Relaxed crystal structures

Ag3SbS4 (Pmn21), relaxed in r2SCAN:
{"group": "Pmn2_1", "cell": {"a": 8.071, "b": 7.11, "c": 6.755}, "sites": [["Ag", "2a", 0, 0.1531, 0], ["Ag", "4b", 0.2421, 0.3205, 0.4788], ["Sb", "2a", 0, 0.8227, 0.4923], ["S", "2a", 0, 0.1335, 0.6198], ["S", "2a", 0, 0.8204, 0.1418], ["S", "4b", 0.2405, 0.6615, 0.6056]]}

AgZn2GaS4 (I-4), relaxed in r2SCAN:
{"group": "I-4", "cell": {"a": 5.456, "c": 11.017}, "sites": [["Ag", "2a", 0, 0, 0], ["Zn", "2c", 0, 0.5, 0.25], ["Zn", "2b", 0, 0, 0.5], ["Ga", "2d", 0, 0.5, 0.75], ["S", "8g", 0.231, 0.2403, 0.6323]]}
